Relaxed structures: I4/mmm K2MgH4(001) on Fd-3m Ge(100)

5 cells of K2MgH4(001) on 5 of Ge(100), with [210] along [01-3]; the film is strained by +0.4% and +0.4% in the plane and +0.0% along its normal. The learned potential PET-MAD placed the film on the substrate, for up to three pairs of terminations. DFT then relaxed up to 6 Å on each side of the interface, with the rest of the substrate held and the rest of the film rigid, and the same atoms of each slab alone.

The interface (80 Ge, 70 H, 30 K and 15 Mg atoms), relaxed in r2SCAN+rVV10:
195
Lattice="4.0008 8.0016 0 -8.0016 4.0008 0 0 0 56" pbc="T T F"
H -2.807 2.016 6.688
H -1.188 2.007 6.694
H -6.807 6.016 6.688
H -5.189 6.008 6.694
H -2.807 6.016 6.688
H -1.188 6.008 6.694
H 1.194 6.016 6.688
H 2.812 6.008 6.694
H -2.807 10.017 6.688
H -1.188 10.009 6.694
Ge -3.996 2.009 7.633
Ge 0.005 2.009 7.633
Ge -3.996 6.01 7.633
Ge 0.005 6.01 7.633
Ge -3.996 10.011 7.633
Ge 0.003 0.008 9.01
Ge -3.997 4.009 9.01
Ge 0.003 4.009 9.01
Ge -3.997 8.01 9.01
Ge 0.003 8.01 9.01
Ge -5.998 4.005 10.419
Ge -1.997 4.005 10.419
Ge 2.004 4.005 10.419
Ge -1.997 8.006 10.419
Ge 2.004 8.006 10.419
Ge -1.999 2.005 11.84
Ge -6 6.005 11.84
Ge -1.999 6.005 11.84
Ge 2.001 6.005 11.84
Ge -2 10.006 11.84
Ge -4.001 2 13.257
Ge 0 2 13.257
Ge -4.001 6.001 13.257
Ge 0 6.001 13.257
Ge -4.001 10.002 13.257
Ge 0 0 14.671
Ge -4.001 4.001 14.671
Ge 0 4.001 14.671
Ge -4.001 8.002 14.671
Ge 0 8.002 14.671
Ge -6.001 4.001 16.086
Ge -2 4.001 16.086
Ge 2 4.001 16.086
Ge -2 8.002 16.086
Ge 2 8.002 16.086
Ge -2 2 17.5
Ge -6.001 6.001 17.5
Ge -2 6.001 17.5
Ge 2 6.001 17.5
Ge -2 10.002 17.5
Ge -4.001 2 18.915
Ge 0 2 18.915
Ge -4.001 6.001 18.915
Ge 0 6.001 18.915
Ge -4.001 10.002 18.915
Ge 0 0 20.329
Ge -4.001 4.001 20.329
Ge 0 4.001 20.329
Ge -4.001 8.002 20.329
Ge 0 8.002 20.329
Ge -6.001 4.001 21.744
Ge -2 4.001 21.744
Ge 2 4.001 21.744
Ge -2 8.002 21.744
Ge 2 8.002 21.744
Ge -2 2 23.158
Ge -6.001 6.001 23.158
Ge -2 6.001 23.158
Ge 2 6.001 23.158
Ge -2 10.002 23.158
Ge 0 2.035 24.626
Ge 0.003 5.93 24.569
Ge -3.995 6.058 24.57
Ge -0.009 9.937 24.562
Ge -4.014 10.086 24.571
Ge -4.011 3.99 25.893
Ge -0.067 7.906 25.969
Ge -3.967 8.107 25.977
Ge -0.008 0.051 26.086
Ge -0.009 4.004 26.122
Ge -5.937 3.918 27.448
Ge -2.017 8.048 27.45
Ge -2.094 4.155 27.485
Ge 2.033 4.182 27.542
Ge 1.899 7.959 27.472
Ge -3.041 2.057 28.342
Ge -4.993 6.043 28.27
Ge 2.908 6.157 28.83
Ge -2.57 6.112 28.964
Ge -1.521 9.988 28.986
H 2.135 7.51 31.809
K -1.428 2.416 31.929
H -6.602 5.976 31.9
K -0.704 7.961 31.884
K -3.017 11.152 31.901
H -4.161 2.805 31.983
K 1.763 4.724 31.972
H -1.004 5.154 31.994
K -3.816 5.568 32.044
H -3.476 8.368 31.984
H -0.254 0.775 33.873
Mg -4.229 2.77 33.933
H 0.174 3.562 33.943
H -5.446 4.374 33.935
Mg -1.026 5.179 33.948
Mg -6.64 5.967 33.928
H 0.576 6.382 33.926
Mg 2.155 7.573 33.916
Mg -3.439 8.385 33.935
H 0.976 9.163 33.901
H -1.834 9.581 33.931
H -4.648 9.995 33.916
H -2.625 3.978 33.978
H -2.235 6.782 33.958
H -5.049 7.174 33.96
K -1.435 2.377 35.874
H -4.237 2.767 35.93
K 1.766 4.778 35.879
H -1.016 5.188 35.943
K -3.839 5.58 35.884
H -6.656 5.958 35.929
H 2.167 7.591 35.916
K -0.637 7.983 35.87
H -3.447 8.399 35.934
K -3.041 11.181 35.865
H -1.441 2.392 38.655
K -4.241 2.792 38.705
H 1.76 4.792 38.655
K -1.041 5.192 38.705
H -3.841 5.592 38.655
K -6.642 5.992 38.705
K 2.16 7.593 38.705
H -0.641 7.993 38.655
K -3.441 8.393 38.705
H -3.041 11.193 38.655
H -0.24 0.791 40.654
Mg -1.441 2.392 40.654
H 0.16 3.592 40.654
H -2.641 3.992 40.654
H -5.441 4.392 40.654
Mg 1.76 4.792 40.654
Mg -3.841 5.592 40.654
H 0.56 6.392 40.654
H -2.241 6.792 40.654
H -5.041 7.192 40.654
Mg -0.641 7.993 40.654
H 0.96 9.193 40.654
H -1.841 9.593 40.654
H -4.641 9.993 40.654
Mg -3.041 11.193 40.654
K -4.241 2.792 42.604
K -1.041 5.192 42.604
K -6.642 5.992 42.604
K 2.16 7.593 42.604
K -3.441 8.393 42.604
H -1.441 2.392 42.654
H 1.76 4.792 42.654
H -3.841 5.592 42.654
H -0.641 7.993 42.654
H -3.041 11.193 42.654
H -4.241 2.792 45.349
H -1.04 5.192 45.349
H -6.642 5.993 45.349
H 2.16 7.593 45.349
H -3.441 8.393 45.349
K -1.445 2.388 45.417
K 1.755 4.789 45.417
K -3.846 5.589 45.417
K -0.645 7.989 45.417
K -3.046 11.19 45.417
H -0.241 0.787 47.324
Mg -4.244 2.787 47.342
H 0.16 3.591 47.327
H -2.642 3.988 47.324
H -5.441 4.391 47.327
Mg -1.043 5.188 47.342
Mg -6.644 5.988 47.342
H 0.559 6.388 47.324
H -2.24 6.791 47.327
H -5.042 7.188 47.324
Mg 2.158 7.588 47.342
Mg -3.444 8.389 47.342
H 0.96 9.192 47.327
H -1.842 9.589 47.324
H -4.641 9.992 47.327
K -1.443 2.385 49.275
H -4.246 2.785 49.319
K 1.757 4.786 49.275
H -1.045 5.186 49.319
K -3.844 5.586 49.275
H -6.646 5.986 49.319
H 2.155 7.586 49.319
K -0.643 7.986 49.275
H -3.446 8.387 49.319
K -3.044 11.187 49.275

The strained slab of I4/mmm K2MgH4(001) alone (60 H, 30 K and 15 Mg atoms), relaxed in r2SCAN+rVV10:
105
Lattice="4.0008 8.0016 0 -8.0016 4.0008 0 0 0 30.72" pbc="T T F"
K -1.457 2.432 6.745
H -4.257 2.83 6.706
K 1.745 4.832 6.745
H -1.058 5.23 6.704
K -3.855 5.633 6.746
H -6.657 6.03 6.704
H 2.142 7.631 6.701
H -3.456 8.43 6.702
K -3.053 11.234 6.747
K -0.653 8.031 6.751
H -0.255 0.833 8.697
Mg -4.254 2.834 8.681
H 0.146 3.633 8.694
H -2.655 4.032 8.698
H -5.455 4.435 8.694
Mg -1.053 5.23 8.68
Mg -6.654 6.034 8.679
H 0.546 6.434 8.697
H -2.256 6.836 8.695
H -5.056 7.234 8.696
Mg 2.146 7.634 8.678
Mg -3.454 8.434 8.678
H 0.944 9.234 8.695
H -1.854 9.635 8.696
H -4.656 10.036 8.694
K -1.456 2.434 10.6
K 1.749 4.838 10.598
K -3.857 5.637 10.6
K -0.657 8.034 10.597
K -3.058 11.236 10.6
H -4.255 2.836 10.669
H -1.053 5.237 10.67
H -6.654 6.037 10.669
H 2.147 7.638 10.669
H -3.453 8.438 10.668
H -1.455 2.435 13.355
K -4.256 2.835 13.405
H 1.745 4.835 13.355
K -1.055 5.235 13.405
H -3.856 5.636 13.355
K -6.656 6.036 13.405
K 2.146 7.636 13.405
H -0.655 8.036 13.355
K -3.456 8.436 13.405
H -3.056 11.237 13.355
H -0.255 0.835 15.354
Mg -1.455 2.435 15.354
H 0.145 3.635 15.354
H -2.655 4.035 15.354
H -5.456 4.435 15.354
Mg 1.745 4.835 15.354
Mg -3.856 5.636 15.354
H 0.545 6.436 15.354
H -2.255 6.836 15.354
H -5.056 7.236 15.354
Mg -0.655 8.036 15.354
H 0.945 9.236 15.354
H -1.855 9.636 15.354
H -4.656 10.037 15.354
Mg -3.056 11.237 15.354
K -4.256 2.835 17.303
K -1.055 5.235 17.303
K -6.656 6.036 17.303
K 2.146 7.636 17.303
K -3.456 8.436 17.303
H -1.455 2.435 17.353
H 1.745 4.835 17.353
H -3.856 5.636 17.353
H -0.655 8.036 17.353
H -3.056 11.237 17.353
H -4.256 2.835 20.049
H -1.055 5.236 20.049
H -6.656 6.036 20.049
H 2.146 7.636 20.049
H -3.456 8.437 20.049
K -1.46 2.432 20.117
K 1.741 4.832 20.117
K -3.86 5.632 20.117
K -0.66 8.033 20.117
K -3.06 11.233 20.117
H -0.256 0.83 22.024
Mg -4.258 2.831 22.041
H 0.146 3.634 22.027
H -2.656 4.031 22.024
H -5.456 4.434 22.027
Mg -1.058 5.231 22.041
Mg -6.659 6.031 22.041
H 0.544 6.431 22.024
H -2.255 6.835 22.027
H -5.057 7.232 22.024
Mg 2.143 7.632 22.041
Mg -3.458 8.432 22.041
H 0.946 9.235 22.027
H -1.856 9.632 22.024
H -4.655 10.036 22.027
K -1.458 2.429 23.975
H -4.26 2.829 24.019
K 1.743 4.829 23.975
H -1.06 5.229 24.019
K -3.858 5.629 23.975
H -6.661 6.029 24.019
H 2.141 7.63 24.019
K -0.658 8.03 23.975
H -3.46 8.43 24.019
K -3.058 11.23 23.975
